Relaxed structures: In0.8125Ga0.1875As/In0.125Al0.875As0.625Sb0.375 on InP(001)

Each layer is strained to the substrate's lattice, and an alloy is one quasirandom cell.

A superlattice of the two layers (Al22As41Ga5In21Sb7), relaxed in r2SCAN:
96
Lattice="8.3226 0 0 0 8.3226 0 0 0 36.1276" pbc="T T T"
In 4.176 0.063 0.717
Ga 4.175 4.111 0.714
In 8.302 4.176 0.652
In 8.295 8.307 0.69
As 2.16 4.143 2.123
As 6.157 4.231 2.21
As 2.076 0.013 2.25
As 6.23 8.229 2.338
In 2.1 2.12 3.785
In 6.224 2.108 3.782
In 2.112 6.199 3.752
Ga 6.194 6.192 3.755
As 8.221 6.219 5.19
As 0.001 2.082 5.324
As 4.248 6.142 5.308
As 4.163 2.173 5.401
Ga 4.179 4.175 6.833
In 8.307 4.186 6.85
In 4.175 8.299 6.843
In 8.302 8.28 6.85
As 2.186 4.176 8.307
As 6.137 4.163 8.33
As 2.091 8.31 8.428
As 6.226 8.317 8.453
In 2.128 2.121 9.977
In 6.201 2.121 9.978
In 2.127 6.202 9.977
In 6.196 6.199 9.978
As 8.314 2.096 11.52
As 8.321 6.22 11.495
As 4.164 6.143 11.632
As 4.178 2.178 11.657
Ga 4.182 4.18 13.124
In 8.3 4.174 13.112
In 4.182 8.304 13.127
In 8.293 8.303 13.083
As 2.176 4.164 14.552
As 2.066 8.32 14.644
As 6.147 4.253 14.652
As 6.247 8.218 14.746
In 2.109 2.109 16.171
In 6.214 2.1 16.183
In 2.093 6.213 16.182
Ga 6.223 6.209 16.197
As 0.006 2.104 17.734
As 4.245 6.223 17.717
As 8.233 6.205 17.68
As 4.155 2.091 17.809
Al 8.311 8.319 19.028
Al 4.17 4.176 19.144
Al 8.312 4.152 19.105
Al 4.171 8.299 19.091
As 6.263 0.007 20.427
As 2.058 8.308 20.433
As 6.259 4.144 20.508
As 2.061 4.161 20.519
Al 6.323 6.267 21.803
Al 2.074 2.037 21.886
Al 6.251 2.043 21.86
Al 1.986 6.27 21.861
As 4.191 1.977 23.251
As 8.298 1.986 23.251
Sb 4.186 6.321 23.338
As 8.284 6.345 23.275
Al 8.228 0.016 24.753
In 8.256 4.16 24.76
Al 4.275 0.131 24.882
In 4.253 4.029 24.894
Sb 2.048 0.058 26.33
As 6.294 0.051 26.335
Sb 2.044 4.127 26.534
As 6.303 4.131 26.517
Al 6.26 6.285 27.762
Al 6.356 2.053 27.877
Al 2.084 6.31 27.955
Al 1.942 2.029 28.082
As 8.257 2.049 29.49
Sb 4.199 2.058 29.454
Sb 4.221 6.273 29.47
Sb 8.279 6.279 29.483
Al 8.298 4.05 30.945
Al 8.292 0.116 31.027
Al 4.18 4.153 31.05
Al 4.183 0.017 31.103
As 2.06 0.052 32.427
As 2.042 4.12 32.367
As 6.277 4.125 32.401
As 6.256 0.047 32.47
Al 1.972 6.229 33.712
Al 6.345 6.227 33.738
Al 2.089 2.107 33.87
Al 6.232 2.11 33.873
As 8.311 2.075 35.209
As 0.003 6.25 35.168
Sb 4.154 6.158 35.207
As 4.173 2.181 35.282
